Relaxed structures: amorphous Ge24As10Te42Se24

A learned potential made each cell by melting and quenching, and DFT then relaxed it at 0 K.

A cell of the glass, with its volume free (10 As, 24 Ge, 24 Se and 42 Te atoms), relaxed in r2SCAN+rVV10:
100
Lattice="14.7874 0 0 0 14.7874 0 0 0 14.7874" pbc="T T T"
Te 11.969 8.173 0.46
Te 0.082 5.584 0.582
Te 2.991 0.375 0.652
Se 6.013 9.687 0.909
Te 2.689 11.383 0.859
Se 13.59 0.178 1.062
Se 4.471 4.232 1.106
Ge 9.148 0.407 1.201
Ge 0.695 1.628 1.189
Te 9.735 2.907 1.311
Ge 2.595 5.774 1.318
Te 6.72 14.271 1.312
Te 12.956 11.342 1.43
As 3.817 9.107 1.777
Se 9.43 10.271 2.559
Ge 10.57 8.141 2.704
Se 10.392 13.839 2.686
Te 8.735 6.312 2.78
Ge 7.138 9.845 3.015
Ge 12.306 0.44 3.067
Ge 3.402 2.021 3.119
Se 0.91 2.476 3.384
Te 11.307 2.799 3.71
Te 0.5 8.084 3.674
Te 2.599 6.307 3.866
Se 6.371 11.923 3.897
Se 3.792 14.445 4.003
Te 6.635 3.46 4.093
As 0.815 14.129 4.31
Te 6.785 7.773 4.529
As 13.434 6.517 4.729
As 11.918 8.502 4.806
Te 1.477 11.635 4.9
Se 13.192 13.941 4.856
Te 4.153 3.551 5.323
Te 10.459 11.805 5.687
Se 4.816 9.196 5.969
Te 7.526 14.729 6.046
Se 10.327 7.262 6.103
Ge 6.131 11.101 6.118
As 3.822 0.303 6.289
As 1.313 0.668 6.389
Te 12.982 2.218 6.402
Ge 7.395 2.521 6.363
Te 14.533 10.273 6.732
Te 0.88 4.672 6.794
As 14.307 6.891 7.087
Ge 8.47 10.889 7.126
Se 9.537 3.227 7.242
Te 4.034 12.503 7.248
Ge 12.297 11.414 7.522
Ge 10.909 0.91 7.654
Se 4.103 6.781 7.733
Ge 9.469 8.709 7.804
Se 6.065 3.306 8.19
Se 7.795 7.057 8.306
Te 0.887 13.745 8.345
Ge 7.347 14.096 8.565
Ge 12.998 3.426 8.701
Te 2.797 4.799 8.764
Te 12.977 13.64 8.825
Te 12.379 6.041 8.968
Se 8.633 12.165 9.16
Ge 8.19 3.045 9.269
Te 11.483 9.589 9.283
Se 5.107 13.776 9.293
Te 5.325 10.099 9.673
Se 11.38 2.103 9.837
Te 0.377 2.628 9.89
Ge 4.152 7.765 9.921
Se 8.376 0.788 10.13
Ge 7.739 6.588 10.65
Se 1.878 7.659 10.695
Te 1.496 11.48 10.881
Te 9.211 4.491 11.166
Te 13.565 6.438 11.311
Te 5.332 5.982 11.412
As 13.678 1.014 11.454
Te 8.601 8.599 11.991
Se 12.539 12.11 12.132
Te 5.902 10.731 12.314
As 2.212 9.381 12.355
As 8.512 13.216 12.424
Te 2.337 3.358 12.464
Se 0.755 0.049 12.737
Ge 0.036 12.545 12.735
Te 4.398 13.086 12.711
Te 6.276 2.158 12.998
Te 12.844 2.846 13.138
Se 0.117 8.972 13.492
Ge 6.52 14.361 13.503
Te 10.277 0.037 13.575
Ge 0.364 3.313 14.182
Te 10.653 5.928 14.242
Te 8.965 11.339 14.221
Ge 11.409 12.309 14.24
Ge 4.014 2.524 14.251
Te 8.219 7.199 14.46
Ge 0.286 11.022 14.694
Se 3.475 7.573 14.774

A cell of the glass, with its volume free (10 As, 24 Ge, 24 Se and 42 Te atoms), relaxed in r2SCAN+rVV10:
100
Lattice="14.8456 0 0 0 14.8456 0 0 0 14.8456" pbc="T T T"
Ge 14.718 14.501 0.034
Se 7.443 13.844 0.179
Te 11.725 7.663 0.253
Ge 13.023 5.368 0.438
Te 6.845 7.996 0.375
Ge 2.939 1.342 0.518
Te 0.749 5.742 0.507
Te 9.205 4.904 0.581
Ge 6.912 1.274 0.681
Te 3.904 10.269 0.69
Ge 9.724 13.925 0.866
Te 14.379 9.815 1.005
Ge 1.576 11.407 1.126
Se 3.622 3.668 1.157
As 9.084 9.162 1.206
Te 9.042 2.347 1.869
Se 5.355 0.701 2.404
Se 7.918 10.84 2.528
Ge 1.12 1.975 2.592
Te 12.211 4.097 2.591
Se 9.805 7.364 2.671
Te 14.358 14.442 2.688
As 3.539 7.852 3.133
Se 11.723 10.717 3.143
As 4.692 2.908 3.174
Se 9.777 14.172 3.239
Te 1.423 12.517 3.497
Ge 9.728 11.843 3.732
Te 14.521 3.691 4.069
Te 6.026 8.368 4.076
Se 2.434 9.605 4.4
Se 3.391 5.866 4.599
Te 2.787 1.894 4.717
Te 5.134 12.315 4.66
Se 7.131 4.627 5.413
Te 9.132 7.748 5.358
Te 12.936 10.415 5.395
Te 10.236 2.847 5.69
Ge 5.489 6.315 5.657
Te 12.726 6.237 5.789
Ge 4.442 9.997 5.893
Te 12.633 0.388 5.995
Te 6.831 0.63 6.276
Te 9.507 11.932 6.326
Ge 7.02 12.76 6.348
Ge 11.446 8.474 6.406
Ge 12.703 2.971 7.1
As 14.44 13.861 7.404
As 8.827 1.823 7.58
Ge 7.379 3.846 7.705
Te 1.97 5.836 7.656
Se 3.414 0.065 7.81
Ge 14.257 6.674 7.803
Ge 2.288 8.625 7.849
Se 5.586 7.086 7.916
Ge 8.056 7.394 7.877
Se 0.836 2.62 8.054
Ge 10.977 14.49 8.056
Te 14.392 9.211 8.222
Se 1.711 11.76 8.398
Se 6.311 12.157 8.523
Ge 5.426 1.037 8.597
Se 5.189 3.428 8.596
Te 12.714 12.554 8.838
Te 11.19 8.766 9.036
Ge 14.565 0.79 9.109
Te 8.949 5.3 9.178
Se 8.66 9.224 9.299
As 7.985 13.684 9.402
Ge 0.913 4.452 9.645
Ge 2.599 13.629 9.622
Te 12.16 1.707 9.665
Se 13.577 5.471 9.765
Se 2.948 8.53 10.208
Ge 2.178 10.735 10.536
As 6.232 14.819 10.735
Se 0.993 14.799 10.959
Se 3.817 12.371 11.247
Te 9.308 12.416 11.246
Te 6.058 9.559 11.454
Te 2.51 3.612 11.592
Te 7.77 1.835 11.68
Te 4.447 5.528 11.881
As 14.606 8.191 11.878
Te 0.092 10.776 12.064
Te 12.035 8.111 12.351
Te 7.654 7.599 12.615
Te 9.847 4.59 12.764
Te 7.168 11.671 12.798
Te 12.556 3.888 13.124
Se 4.335 1.109 13.19
Te 12.632 13.861 13.347
As 6.057 2.663 13.621
As 2.961 8.792 13.559
Te 0.473 2.02 14.074
Se 3.92 6.618 14.157
Ge 0.642 8.106 14.222
Se 1.755 13.163 14.353
Te 11.103 11.959 14.66
Te 10.959 1.154 14.812

A cell of the glass, with its volume free (10 As, 24 Ge, 24 Se and 42 Te atoms), relaxed in r2SCAN+rVV10:
100
Lattice="14.8113 0 0 0 14.8113 0 0 0 14.8113" pbc="T T T"
Te 4.43 14.713 0.013
Te 8.245 10.092 0.067
Ge 0.765 11.285 0.099
Te 9.432 14.341 0.165
Se 0.3 13.69 0.274
Te 11.673 12.363 0.486
Te 0.884 4.197 0.837
Ge 14.086 6.214 0.844
Te 3.2 10.601 0.904
Te 5.254 6.844 1.081
Te 13.642 10.032 1.411
Ge 2.307 14.184 1.421
Se 12.063 5.541 1.886
Te 7.303 13.21 1.902
Se 8.831 6.605 2.148
Te 0.608 7.994 2.097
As 6.958 5.133 2.19
As 9.73 9.877 2.201
Te 4.359 2.494 2.641
Ge 13.146 3.5 2.632
Te 5.74 8.938 2.82
Ge 2.807 12.238 2.835
Te 1.909 1.381 3.336
Ge 9.099 11.996 3.333
As 8.217 8.397 3.632
Se 10.903 13.485 3.744
Te 10.566 2.857 3.943
Se 0.82 11.544 3.905
Te 7.372 0.645 3.953
Se 2.679 5.859 4.027
Te 4.64 13.089 4.435
Ge 4.344 4.272 4.599
Se 6.512 5.305 4.556
Te 11.826 7.817 4.615
Se 14.014 14.805 4.943
Te 12.028 10.51 4.958
Ge 9.788 0.412 5.163
Se 13.954 4.598 5.335
Se 7.981 11.467 5.4
Ge 0.955 13.258 5.49
As 2.961 14.733 5.484
Se 0.696 8.336 6.027
Ge 11.853 3.633 6.055
Ge 2.554 6.862 6.185
Ge 13.63 6.858 6.2
Te 7.068 2.48 6.304
Te 4.607 8.487 6.292
Ge 9.995 10.908 6.587
As 14.533 1.382 6.848
Se 4.242 3.578 6.885
Se 10.341 4.998 7.299
Se 9.399 8.794 7.522
Se 0.398 12.219 7.522
Te 6.74 14.807 7.486
Se 12.305 1.813 7.57
Te 2.191 4.982 7.886
Te 10.5 13.14 7.86
Se 4.964 11.628 8.398
Ge 0.213 14.348 8.531
Te 6.889 6.059 8.589
Se 13.62 6.788 8.58
Ge 4.379 9.308 8.744
Te 2.643 0.33 9.1
Ge 11.664 5.597 9.194
Te 1.906 9.026 9.55
Se 12.573 10.043 9.568
Ge 10.373 9.104 9.658
Ge 6.735 0.897 9.902
Ge 11.797 12.293 9.93
Te 8.942 2.442 10.211
Se 5.143 2.7 10.157
Ge 6.934 4.28 10.443
Te 6.039 8.121 10.409
Te 12.465 3.492 10.579
Ge 4.811 12.472 10.619
Se 10.412 6.94 10.714
Te 13.611 14.06 10.659
Te 8.644 10.713 10.758
Te 1.389 3.914 11.25
As 2.695 13.6 11.199
Se 6.667 13.837 11.416
As 3.346 5.607 11.791
As 10.28 12.359 11.85
Ge 2.501 9.463 12.023
Te 4.953 10.453 12.32
As 3.853 0.666 12.359
Se 0.661 10.869 12.554
Te 1.509 1.737 12.916
Ge 9.369 2.495 12.909
Te 6.872 5.347 12.889
Ge 12.328 4.518 12.981
Te 11.348 0.839 13.117
As 11.847 10.905 13.138
Te 13.448 6.829 13.178
Te 4.529 4.147 13.615
Se 10.021 4.68 13.586
Te 2.444 7.374 13.556
Te 10.378 8.796 13.756
Te 7.425 1.684 14.33
Te 13.417 2.608 14.537

A cell of the glass, with its volume free (10 As, 24 Ge, 24 Se and 42 Te atoms), relaxed in r2SCAN+rVV10:
100
Lattice="14.9421 0 0 0 14.9421 0 0 0 14.9421" pbc="T T T"
As 11.088 0.786 0.165
Ge 14.897 1.483 0.205
Se 13.883 13.088 0.206
Te 5.491 10.569 0.259
Ge 9.072 2.333 0.415
As 9.549 7.763 0.711
Se 9.349 10.19 0.706
Te 7.984 13.455 0.824
Se 1.422 3.295 0.991
Te 4.343 0.638 1.57
Te 4.382 8.5 1.597
Ge 0.389 14.387 1.618
Te 12.566 2.363 1.726
Se 7.635 6.882 1.829
As 1.834 9.324 1.838
Te 2.787 13.285 1.786
Te 12.816 9.539 2.221
Se 1.185 7.065 2.428
Te 6.291 12.078 2.525
Se 8.694 2.838 2.718
Ge 10.906 7.872 2.761
Te 6.167 3.701 3.003
Te 12.252 5.782 3.524
Ge 14.083 7.636 3.505
As 7.138 8.621 3.479
Te 11.663 14.211 3.546
Ge 14.222 13.638 3.72
As 14.576 11.24 4.337
Te 10.414 11.755 4.252
Te 3.44 4.44 4.543
Te 3.817 10.302 4.475
Te 7.929 0.344 4.652
Te 9.446 8.637 4.815
Te 3.738 0.692 4.985
Ge 5.991 2.073 5.002
Te 3.846 7.384 5.063
Se 6.393 7.28 5.357
Ge 12.509 11.301 5.754
Te 14.859 8.19 5.942
Te 6.2 13.356 5.87
Te 0.368 14.679 5.918
Se 13.992 3.987 6.11
As 2.481 2.605 6.204
Ge 0.908 12.138 6.273
Se 9.947 4.632 6.405
Se 11.609 1.255 6.479
Te 12.392 8.907 6.867
Te 3.263 11.343 6.995
Ge 11.904 3.509 7.155
Te 6.174 3.566 7.168
As 9.459 0.668 7.391
Te 7.929 11.874 7.353
As 12.778 13.048 7.583
Ge 8.657 3.041 7.652
Ge 14.82 3.878 8.358
Se 1.51 5.595 8.409
Se 14.619 11.589 8.384
As 3.271 2.589 8.644
Te 8.31 7.274 8.694
Te 4.111 0.056 9.021
Se 10.94 12.277 8.982
Se 0.965 1.884 9.068
Te 5.913 8.544 9.108
Ge 1.015 13.515 9.407
Te 12.576 3.982 9.644
Te 6.982 0.43 9.706
Te 6.988 12.648 9.882
Te 9.972 0.79 10.133
Te 9.057 3.438 10.23
Ge 1.961 5.523 10.753
Te 2.577 11.816 10.782
Se 4.284 5.138 11.044
Ge 12.139 12.4 11.068
Ge 8.828 7.691 11.222
Te 13.974 14.25 11.237
Ge 5.362 7.229 11.288
Se 1.03 7.621 11.316
Te 13.537 10.275 11.572
Ge 3.575 14.071 11.623
Se 8.365 9.957 11.716
Te 11.24 6.989 11.783
Se 0.933 3.699 11.905
Se 7.251 6.338 12.417
Se 4.342 9.033 12.482
Se 5.546 13.416 12.842
Te 12.081 1.927 12.932
Te 1.808 0.43 13.023
Te 10.439 12.906 12.966
Ge 0.501 12.86 13.204
Ge 2.33 8.031 13.254
As 12.062 8.973 13.278
Ge 10.026 10.387 13.358
Se 7.259 1.923 13.854
Ge 0.993 4.708 14.11
Te 9.686 4.682 14.395
Te 13.699 6.044 14.407
Se 2.896 6.08 14.456
Se 1.079 9.615 14.47
Ge 12.172 3.977 14.56
Ge 6.107 14.915 14.677

A cell of the glass, with its volume free (10 As, 24 Ge, 24 Se and 42 Te atoms), relaxed in r2SCAN+rVV10:
100
Lattice="14.8098 0 0 0 14.8098 0 0 0 14.8098" pbc="T T T"
As 14.698 4.606 0.043
As 11.58 10.195 0.214
Te 3.371 0.768 0.408
Te 3.988 8.64 0.431
Se 13.952 10.431 0.586
Te 11.004 5.9 0.692
Te 7.272 5.674 0.896
Ge 5.84 3.375 1.128
Se 3.439 4.606 1.192
Te 11.073 1.644 1.279
Te 6.684 12.326 1.364
Te 0.385 6.776 1.462
Se 0.079 2.995 1.866
Ge 2.41 2.578 1.994
Ge 13.397 0.159 2.159
Ge 9.437 14.4 2.213
Te 7.087 0.891 2.339
Te 1.295 12.97 2.262
Ge 12.779 6.577 2.444
Te 3.007 10.585 2.507
Ge 13.953 11.538 2.743
Te 4.918 8.057 2.888
Te 7.618 9.314 3.146
Se 12.058 12.949 3.055
Se 11.771 8.619 3.21
Ge 8.751 11.874 3.269
Ge 10.672 3.24 3.415
Te 8.445 4.654 3.687
Se 2.978 2.091 4.22
Te 12.596 4.786 4.349
Ge 7.853 2.171 4.444
Ge 13.572 9.689 4.396
Te 4.526 13.256 4.463
Te 13.803 1.272 4.644
Te 3.244 5.611 4.733
Ge 1.993 14.494 4.719
Te 0.787 8.061 4.807
Ge 1.099 3.893 4.953
Se 10.109 1.601 5.061
Se 8.569 13.041 5.437
Ge 7.369 8.748 5.658
Se 6.2 6.691 5.791
Te 13.089 13.689 5.963
Se 6.37 2.081 6.305
Te 1.906 11.493 6.28
Se 9.601 8.526 6.369
Ge 5.344 14.687 6.445
Te 12.464 10.464 6.64
Se 5.947 10.285 6.746
Ge 7.551 11.939 7.245
Ge 3.075 5.548 7.32
As 0.348 7.747 7.415
Te 3.113 0.779 7.496
Se 1.244 4.061 7.471
Se 8.76 4.675 7.495
Ge 0.031 10.194 7.675
Ge 6.922 6.086 7.982
Ge 1.704 13.45 8.019
Te 12.68 3.629 8.132
Se 2.615 7.739 8.167
Se 6.343 13.645 8.377
Te 14.133 14.467 8.427
Te 10.606 1.798 8.686
As 9.493 8.9 8.744
Te 4.942 4.792 9.042
Te 12.059 6.136 8.998
Se 9.062 11.265 8.978
As 8.285 3.042 9.22
Se 7.349 7.954 9.404
Te 3.221 12.059 9.741
Se 14.048 10.758 9.88
Te 2.83 1.41 10.991
Se 8.513 4.666 10.958
Te 0.623 4.521 11.056
Ge 1.227 10.904 11.145
As 13.844 2.324 11.346
Te 11.21 0.319 11.358
Ge 13.13 5.721 11.357
Te 4.638 9.455 11.483
Ge 3.16 13.733 11.814
Te 8.526 0.88 11.904
Te 2.074 8.612 12.028
Te 11.878 3.718 12.389
Se 9.704 7.838 12.379
Se 7.487 10.528 12.513
Se 13.472 7.714 12.605
Te 11.646 11.201 12.578
Te 5.56 13.625 12.763
As 8.431 3.292 12.975
Te 1.195 12.595 13.123
Te 5.888 2.77 13.289
Ge 2.053 2.109 13.388
Te 6.06 6.807 13.411
Se 14.588 1.425 13.496
As 5.387 11.064 13.615
Te 12.024 13.686 13.718
As 2.163 4.612 13.819
As 7.988 8.616 13.902
Ge 11.507 7.924 13.966
Te 8.977 13.115 14.749

A cell of the glass, with its volume free (10 As, 24 Ge, 24 Se and 42 Te atoms), relaxed in r2SCAN+rVV10:
100
Lattice="14.8899 0 0 0 14.8899 0 0 0 14.8899" pbc="T T T"
Se 3.447 9.815 0.07
As 10.829 8.243 0.356
As 0.847 13.033 0.413
Ge 14.856 4.331 0.532
Ge 5.478 1.765 0.609
Ge 1.253 10.566 0.587
Se 3.096 13.847 0.728
Se 13.209 0.559 0.943
As 11.681 2.465 0.883
Te 6.082 4.29 1.192
Se 7.787 1.71 1.558
Se 12.857 8.333 1.86
Te 1.556 2.866 1.952
Te 12.752 4.552 2.049
Ge 4.099 9.47 2.336
Te 6.639 9.88 2.273
Ge 14.556 1.277 2.783
Te 9.172 12.895 2.87
Ge 0.91 9.911 2.963
Te 3.713 7.013 3.129
Se 5.495 13.949 3.068
Te 9.632 6.775 3.237
Ge 7.641 0.09 3.279
Te 10.441 2.272 3.254
Se 1.117 14.458 3.63
Se 13.825 11.067 3.673
Ge 6.84 12.047 3.713
Se 2.92 10.979 3.764
Te 0.962 7.437 3.882
Te 6.947 6.942 4.146
Ge 12.684 1.701 4.387
Ge 14.52 13.015 4.818
Te 7.288 4.279 5.038
Te 9.641 10.219 5.237
Te 12.2 14.135 5.282
Te 3.137 3.533 5.412
Te 12.962 7.83 5.444
Se 7.882 0.88 5.509
Ge 10.836 6.446 5.577
Ge 5.39 0.956 5.853
Ge 6.55 11.966 6.213
Te 13.214 3.237 6.384
As 10.686 4.099 6.538
Te 1.504 5.379 6.68
Ge 5.292 4.163 6.762
Te 8.95 7.959 6.891
Te 5.798 9.602 6.916
Te 9.042 12.229 7.017
Se 0.584 12.706 6.989
Te 4.713 13.517 7.052
Ge 14.285 0.332 7.176
Se 0.447 9.178 7.685
Ge 13.596 11.118 7.842
Se 5.598 2.207 8.105
Te 5.504 6.305 8.199
Te 13.742 7.195 8.291
Te 1.836 1.278 8.705
Ge 1.297 3.843 8.802
Te 8.154 3.477 9.031
Te 10.61 4.964 9.005
As 9.514 9.656 8.996
Se 12.969 0.027 9.219
As 3.098 6.748 9.379
Te 6.873 9.692 9.527
Te 7.333 14.504 9.639
Se 13.977 3.782 9.712
As 9.311 1.331 10.05
Ge 0.76 9.611 10.141
Ge 14.545 1.455 10.244
Se 14.196 11.442 10.238
Se 2.884 4.577 10.411
Se 3.007 10.196 10.554
Te 0.229 7.243 10.944
Se 10.51 8.398 10.864
Te 10.448 12.453 10.892
Te 4.013 7.993 11.531
Te 5.666 5.157 11.932
As 8.161 6.006 11.877
Se 4.641 12.915 11.969
Ge 6.596 14.234 12.139
Ge 9.946 10.279 12.275
Ge 8.78 1.857 12.435
As 0.02 1.176 12.736
Te 2.604 1.764 12.662
Te 6.135 1.869 12.655
Te 7.384 9.892 12.82
Te 11.677 13.912 12.842
Se 1.06 12.907 12.862
Te 13.893 3.561 13.1
Te 9.666 4.194 13.164
Te 12.118 6.877 13.349
Ge 3.046 14.139 13.259
Se 14.735 9.897 13.691
Se 7.974 13.36 13.907
Te 7.969 7.506 14.045
As 9.64 0.172 14.147
Te 4.489 5.74 14.39
Se 11.05 10.493 14.356
Ge 14.034 7.894 14.745
Te 1.271 6.478 14.805
